Relaxed structures: F-43m YPtSb(110) on I-42d CuInS2(110)

3 cells of YPtSb(110) on 2 of CuInS2(110), with [1-1-2] along [1-10]; the film is strained by −2.4% and −3.3% in the plane and +2.6% along its normal. The learned potential PET-MAD placed the film on the substrate, for up to three pairs of terminations. DFT then relaxed up to 6 Å on each side of the interface, with the rest of the substrate held and the rest of the film rigid, and the same atoms of each slab alone.

The interface (24 Cu, 24 In, 30 Pt, 48 S, 30 Sb and 30 Y atoms), relaxed in r2SCAN+rVV10:
186
Lattice="4.4591 6.3681 0 -9.0945 6.3681 0 0 0 60.48" pbc="T T F"
S 1.046 3.769 7.477
S -1.272 10.137 7.477
S -1.075 0.843 7.601
S -3.393 7.211 7.601
In -5.427 5.997 8.209
In 1.35 5.997 8.209
Cu -0.854 2.984 8.277
Cu -3.172 9.352 8.277
Cu -4.719 3.312 9.459
Cu 2.058 3.312 9.459
S -2.435 3.916 9.546
S -4.753 10.284 9.546
In -9.027 6.399 9.626
In -2.251 6.399 9.626
S -6.765 7.344 9.766
S 0.012 7.344 9.766
S -5.639 4.064 11.451
S 1.138 4.064 11.451
In -1.183 3.179 11.561
Cu -5.688 6.367 11.561
Cu 1.089 6.367 11.561
In -3.501 9.547 11.561
S -3.504 7.072 11.686
S 3.273 7.072 11.686
S -6.908 7.072 13.398
S -0.131 7.072 13.398
Cu 0 0 13.51
In -4.547 3.184 13.51
In 2.229 3.184 13.51
Cu -2.318 6.368 13.51
S -2.231 4.072 13.623
S -4.549 10.441 13.623
S -1.072 0.888 15.341
S -3.39 7.256 15.341
Cu -1.159 3.184 15.454
In -5.706 6.368 15.454
In 1.071 6.368 15.454
Cu -3.477 9.552 15.454
S 1.028 3.888 15.567
S -1.29 10.256 15.567
S -2.36 3.888 17.285
S -4.678 10.256 17.285
In 0 0 17.397
Cu -4.547 3.184 17.397
Cu 2.23 3.184 17.397
In -2.318 6.368 17.397
S -6.778 7.256 17.51
S -0.001 7.257 17.51
S -5.619 4.072 19.228
S 1.157 4.073 19.228
In -1.159 3.184 19.341
Cu -5.706 6.368 19.341
Cu 1.071 6.368 19.341
In -3.477 9.552 19.341
S -3.519 7.072 19.454
S 3.257 7.072 19.454
S -6.908 7.072 21.172
S -0.131 7.072 21.172
Cu 0 0 21.284
In -4.547 3.184 21.284
In 2.23 3.184 21.284
Cu -2.318 6.368 21.284
S -2.231 4.072 21.397
S -4.549 10.441 21.397
S -1.072 0.888 23.115
S -3.39 7.256 23.115
Cu -1.159 3.184 23.228
In -5.706 6.368 23.228
In 1.071 6.368 23.228
Cu -3.477 9.552 23.228
S 1.028 3.888 23.341
S -1.29 10.256 23.341
S -2.395 3.907 25.014
Cu -6.721 9.444 25.016
S -4.577 10.176 25.119
In -4.607 12.644 25.122
Cu -4.596 3.305 25.249
In -2.417 6.382 25.246
S -0.117 7.368 25.157
S -6.781 7.2 25.344
S 1.289 4.066 26.799
Cu 1.015 6.383 26.845
In -0.992 3.183 26.913
S -5.604 4.187 27.093
S 3.231 7.052 27.142
In -3.374 9.475 27.225
S -3.721 7.022 27.304
Cu -6.003 6.483 27.487
S -0.394 7.094 28.596
Cu -4.496 12.596 28.72
S -1.881 3.919 29.038
In -4.352 3.199 29.086
In 1.379 5.056 29.119
Cu -2.517 6.151 29.067
S -4.456 10.421 29.277
S -7.098 7.263 29.379
Y 0.513 2.488 31.143
Y -2.513 11.23 31.073
Y -0.759 6.908 31.308
Sb -3.781 5.973 31.409
Sb 2.189 7.869 31.623
Pt -4.683 3.323 31.655
Pt 1.488 5.165 31.682
Pt -6.046 7.438 31.711
Sb -5.497 9.964 31.76
Pt -3.792 10.631 33.747
Pt -0.685 2.135 33.842
Pt -2.179 6.366 33.766
Sb -7.536 6.908 33.849
Y -3.02 3.715 33.866
Sb 0.023 4.743 33.857
Y 3.004 5.846 33.95
Y -4.496 7.897 33.942
Sb -1.549 9.065 33.851
Sb -2.223 1.588 36.245
Y 0.739 2.623 36.246
Pt -4.498 3.173 36.246
Pt 1.506 5.296 36.246
Sb -3.769 5.833 36.245
Y -0.806 6.868 36.246
Pt -6.043 7.419 36.246
Sb -5.314 10.079 36.245
Y -2.351 11.113 36.246
Pt -0.723 2.112 38.628
Y -3.035 3.684 38.629
Sb 0.006 4.772 38.627
Y 2.969 5.807 38.629
Pt -2.268 6.357 38.628
Sb -7.543 6.894 38.627
Y -4.58 7.929 38.629
Sb -1.539 9.017 38.627
Pt -3.813 10.603 38.628
Sb -2.223 1.588 41.01
Y 0.739 2.623 41.012
Pt -4.498 3.173 41.011
Pt 1.506 5.296 41.011
Sb -3.769 5.833 41.01
Y -0.806 6.868 41.012
Pt -6.043 7.419 41.011
Sb -5.314 10.079 41.01
Y -2.351 11.113 41.012
Pt -0.723 2.112 43.394
Y -3.035 3.684 43.395
Sb 0.006 4.772 43.393
Y 2.969 5.807 43.395
Pt -2.268 6.357 43.394
Sb -7.543 6.894 43.393
Y -4.58 7.929 43.395
Sb -1.539 9.017 43.393
Pt -3.813 10.603 43.394
Sb -2.223 1.588 45.776
Y 0.739 2.623 45.777
Pt -4.498 3.173 45.777
Pt 1.506 5.296 45.777
Sb -3.769 5.833 45.776
Y -0.806 6.868 45.777
Pt -6.043 7.419 45.777
Sb -5.314 10.079 45.776
Y -2.351 11.113 45.777
Pt -0.723 2.112 48.159
Y -3.035 3.684 48.16
Sb 0.006 4.772 48.158
Y 2.969 5.807 48.16
Pt -2.268 6.357 48.159
Sb -7.543 6.894 48.158
Y -4.58 7.929 48.16
Sb -1.539 9.017 48.158
Pt -3.813 10.603 48.159
Sb -2.235 1.583 50.532
Y 0.756 2.627 50.525
Sb -3.78 5.828 50.532
Y -0.789 6.872 50.525
Sb -5.325 10.074 50.532
Y -2.334 11.118 50.525
Pt -4.465 3.185 50.553
Pt 1.539 5.307 50.553
Pt -6.01 7.43 50.553
Pt -0.678 2.126 52.737
Pt -2.223 6.371 52.737
Pt -3.768 10.617 52.737
Y -3.044 3.678 52.936
Y 2.96 5.801 52.936
Y -4.589 7.924 52.936
Sb 0.008 4.774 53.032
Sb -7.541 6.896 53.032
Sb -1.537 9.019 53.032

The strained slab of F-43m YPtSb(110) alone (30 Pt, 30 Sb and 30 Y atoms), relaxed in r2SCAN+rVV10:
90
Lattice="4.4591 6.3681 0 -9.0945 6.3681 0 0 0 35.84" pbc="T T F"
Sb -3.812 5.816 7.058
Sb 2.192 7.938 7.058
Sb -5.357 10.061 7.058
Y 0.673 2.592 7.216
Y -0.872 6.838 7.216
Y -2.417 11.083 7.216
Pt 1.45 5.274 7.422
Pt -6.099 7.396 7.422
Pt -0.095 9.519 7.422
Pt -0.738 2.089 9.595
Y -3.093 3.646 9.581
Sb -0.085 4.725 9.581
Y 2.912 5.768 9.581
Pt -2.283 6.334 9.595
Sb -7.635 6.847 9.581
Y -4.638 7.891 9.581
Sb -1.631 8.97 9.581
Pt -3.828 10.58 9.595
Y 0.677 2.585 11.965
Pt 1.444 5.258 11.964
Sb -3.831 5.796 11.964
Y -0.869 6.83 11.965
Pt -6.106 7.381 11.964
Sb 2.173 7.918 11.964
Pt -0.102 9.504 11.964
Sb -5.377 10.041 11.964
Y -2.414 11.076 11.965
Pt -0.786 2.074 14.347
Y -3.098 3.646 14.348
Sb -0.057 4.734 14.346
Y 2.906 5.769 14.348
Pt -2.331 6.32 14.347
Sb -7.606 6.857 14.346
Y -4.643 7.892 14.348
Sb -1.602 8.98 14.346
Pt -3.876 10.565 14.347
Y 0.677 2.585 16.731
Pt 1.444 5.258 16.73
Sb -3.831 5.796 16.729
Y -0.869 6.83 16.731
Pt -6.106 7.381 16.73
Sb 2.173 7.918 16.729
Pt -0.102 9.504 16.73
Sb -5.377 10.041 16.729
Y -2.414 11.076 16.731
Pt -0.786 2.074 19.113
Y -3.098 3.646 19.113
Sb -0.057 4.734 19.112
Y 2.906 5.769 19.113
Pt -2.331 6.32 19.113
Sb -7.606 6.857 19.112
Y -4.643 7.892 19.113
Sb -1.602 8.98 19.112
Pt -3.876 10.565 19.113
Y 0.677 2.585 21.496
Pt 1.444 5.258 21.495
Sb -3.831 5.796 21.495
Y -0.869 6.83 21.496
Pt -6.106 7.381 21.495
Sb 2.173 7.918 21.495
Pt -0.102 9.504 21.495
Sb -5.377 10.041 21.495
Y -2.414 11.076 21.496
Pt -0.786 2.074 23.878
Y -3.098 3.646 23.879
Sb -0.057 4.734 23.877
Y 2.906 5.769 23.879
Pt -2.331 6.32 23.878
Sb -7.606 6.857 23.877
Y -4.643 7.892 23.879
Sb -1.602 8.98 23.877
Pt -3.876 10.565 23.878
Y 0.693 2.589 26.244
Y -0.852 6.835 26.244
Y -2.397 11.08 26.244
Pt 1.476 5.27 26.272
Sb -3.843 5.791 26.251
Pt -6.073 7.393 26.272
Sb 2.161 7.913 26.251
Pt -0.069 9.515 26.272
Sb -5.388 10.036 26.251
Pt -0.741 2.088 28.456
Pt -2.286 6.334 28.456
Pt -3.831 10.579 28.456
Y -3.107 3.641 28.655
Y 2.897 5.763 28.655
Y -4.652 7.886 28.655
Sb -0.055 4.736 28.751
Sb -7.604 6.859 28.751
Sb -1.6 8.982 28.751
